Relaxed surfaces of Sr2H3I (P-3m1)

Miller indices refer to the conventional cell with roughly a = 4.2 Å, c = 7.7 Å. A slab's termination, or an adsorbate's site, needn't be the most stable one. Unless it was free, the lattice is the bulk crystal's, which may come from another functional.

A (0001) slab (12 H, 4 I and 8 Sr atoms), relaxed in r2SCAN:
24
Lattice="4.2368 0 0 0 7.3383 0 0 0 30.7433" pbc="T T F"
I 0 7.156 7.822
Sr 2.118 1.09 10.071
H 0 2.505 10.247
Sr 0 4.977 10.25
H 2.118 6.067 10.566
H 0 0.015 11.545
H 2.118 3.667 11.535
H 2.118 1.208 12.588
H 0 4.91 12.688
Sr 0 2.429 12.82
Sr 2.118 6.129 12.987
I 2.118 3.627 15.349
I 0 0.043 15.394
Sr 0 4.879 17.756
Sr 2.118 1.24 17.923
H 2.118 6.098 18.055
H 0 2.461 18.156
H 0 0.003 19.208
H 2.118 3.654 19.199
H 0 4.94 20.177
H 2.118 1.164 20.496
Sr 2.118 6.03 20.493
Sr 0 2.579 20.673
I 2.118 3.852 22.921

A (0001) slab (6 H, 2 I and 4 Sr atoms), relaxed in r2SCAN with the first 4 atoms held:
12
Lattice="4.2368 0 0 -2.1184 3.6691 0 0 0 28.2771" pbc="T T F"
I 0 0 12.905
Sr 2.118 1.223 15.372
H 0 2.446 15.642
H 0 0 16.741
Sr 2.118 1.223 7.816
H 0 2.446 7.983
H 0 0 8.997
H 2.118 1.223 10.195
Sr 0 2.446 10.569
H 2.118 1.223 17.703
Sr 0 2.446 18.32
I 0 0 20.526

A (10-11) slab (30 H, 10 I and 20 Sr atoms), relaxed in r2SCAN:
60
Lattice="8.4735 0 0 2.1184 8.5039 0 0 0 31.9502" pbc="T T F"
H 8.477 0.067 8.251
H 4.382 7.063 8.412
H 8.333 7.067 8.427
I 4.223 3.427 9.123
I 8.506 3.531 9.218
Sr 2.128 6.299 9.216
Sr 6.35 6.129 9.408
Sr 1.981 0.691 9.485
Sr 6.502 0.697 9.487
H 6.359 8.47 10.128
H 2.123 8.409 10.606
H 4.354 6.976 11.071
H 8.364 6.988 11.096
H 2.128 5.459 11.581
H 6.352 5.362 11.681
Sr 4.222 4.626 12.595
Sr 8.493 4.635 12.59
I 2.126 1.889 12.665
I 6.351 1.895 12.664
Sr 6.358 7.63 12.691
Sr 2.115 7.609 12.802
H 4.247 6.842 13.711
H 8.463 6.843 13.72
H 2.12 5.331 14.285
H 6.353 5.346 14.36
H 4.233 3.82 14.945
H 8.478 3.819 14.92
I 4.238 0.295 15.944
Sr 2.104 3.055 15.931
Sr 6.37 3.059 15.927
I 8.473 0.293 16.007
Sr 4.251 6.037 16.019
Sr 8.459 6.033 16.024
H 2.122 5.273 17.005
H 6.351 5.273 17.03
H 8.476 3.746 17.59
H 4.235 3.761 17.666
H 6.366 2.249 18.23
H 2.109 2.251 18.239
Sr 4.241 1.483 19.148
Sr 8.471 1.463 19.259
I 4.23 7.203 19.285
I 8.477 7.198 19.287
Sr 2.133 4.467 19.355
Sr 6.336 4.457 19.36
H 8.477 3.73 20.269
H 4.227 3.634 20.369
H 2.001 2.116 20.879
H 6.465 2.105 20.854
H 4.232 0.684 21.344
H 8.47 0.622 21.822
Sr 8.478 2.963 22.542
Sr 4.375 8.401 22.465
Sr 8.327 8.396 22.463
Sr 4.227 2.793 22.734
I 6.322 5.561 22.733
I 2.132 5.666 22.827
H 1.973 2.029 23.539
H 6.496 2.026 23.523
H 4.234 0.521 23.699

A (10-12) slab (30 H, 10 I and 20 Sr atoms), relaxed in r2SCAN with the first 24 atoms held:
60
Lattice="8.4735 0 0 0 10.6162 0 0 0 28.6572" pbc="T T F"
Sr 0 8.224 12.182
Sr 4.237 8.224 12.182
H 2.118 7.183 12.879
H 6.355 7.183 12.879
I 2.118 0.236 13.003
I 6.355 0.236 13.003
H 0 5.544 13.003
H 4.237 5.544 13.003
H 2.118 3.904 13.127
H 6.355 3.904 13.127
Sr 0 2.863 13.824
Sr 4.237 2.863 13.824
Sr 2.118 5.688 14.833
Sr 6.355 5.688 14.833
H 0 4.647 15.53
H 4.237 4.647 15.53
H 2.118 3.008 15.654
H 6.355 3.008 15.654
I 0 8.316 15.654
I 4.237 8.316 15.654
H 0 1.368 15.779
H 4.237 1.368 15.779
Sr 2.118 0.327 16.475
Sr 6.355 0.327 16.475
I 2.103 5.561 7.561
H 6.327 8.788 7.905
H 2.35 9.217 7.934
H 0.02 10.577 8.208
Sr 0.212 8.133 8.425
Sr 4.189 7.891 8.597
Sr 6.512 0.059 9.594
Sr 2.004 0.261 9.598
H 4.223 9.897 9.942
I 4.284 2.809 10.211
I 8.428 2.872 10.308
H 8.403 6.531 10.382
H 2.218 8.124 10.378
H 0.058 9.678 10.378
H 4.29 6.405 10.469
H 6.204 8.264 10.517
Sr 2.108 5.391 11.082
Sr 6.36 5.374 11.242
Sr 4.241 3.178 17.416
Sr 8.464 3.16 17.575
H 4.087 0.286 18.138
H 2.172 2.145 18.189
H 0.1 0.429 18.281
H 6.284 2.021 18.275
I 6.31 5.68 18.346
H 6.413 9.489 18.28
I 2.167 5.742 18.451
H 2.105 9.272 18.714
Sr 8.36 8.291 19.058
Sr 4.394 8.493 19.064
Sr 2.07 0.661 20.061
Sr 6.568 0.418 20.232
H 6.375 8.59 20.449
H 0.232 9.95 20.723
H 4.209 10.38 20.751
I 8.458 2.99 21.095

A (10-10) slab (24 H, 8 I and 16 Sr atoms), relaxed in r2SCAN:
48
Lattice="7.6716 0 0 0 8.4735 0 0 0 30.0766" pbc="T T F"
I 3.47 0 7.61
H 0.55 4.237 8.094
H 6.67 2.049 8.998
Sr 1.374 2.185 9.049
Sr 1.374 6.288 9.049
H 6.67 6.425 8.998
H 0.854 0 9.992
Sr 6.091 0 10.088
Sr 6.458 4.237 10.091
H 1.251 4.237 10.355
I 3.845 2.184 11.347
I 3.845 6.289 11.347
H 0.117 2.123 11.419
H 0.117 6.351 11.419
Sr 1.313 0 12.531
H 6.512 0 12.534
H 6.604 4.237 12.585
Sr 1.408 4.237 12.703
H 1.103 2.093 13.85
Sr 6.308 2.116 13.801
H 1.103 6.38 13.85
Sr 6.308 6.357 13.801
I 3.801 0 14.979
H 7.604 0 14.994
H 0.068 4.237 15.083
I 3.871 4.237 15.098
H 6.569 2.144 16.227
H 6.569 6.33 16.227
Sr 1.364 2.121 16.276
Sr 1.364 6.353 16.276
Sr 6.264 0 17.374
H 1.068 0 17.492
H 1.159 4.237 17.542
Sr 6.359 4.237 17.546
I 3.827 2.053 18.729
H 7.555 2.114 18.658
I 3.827 6.421 18.729
H 7.555 6.359 18.658
H 6.421 0 19.722
Sr 1.214 0 19.986
Sr 1.581 4.237 19.988
H 6.817 4.237 20.084
Sr 6.297 2.051 21.028
Sr 6.297 6.422 21.028
H 1.002 2.188 21.078
H 1.002 6.286 21.078
H 7.122 0 21.982
I 4.202 4.237 22.467
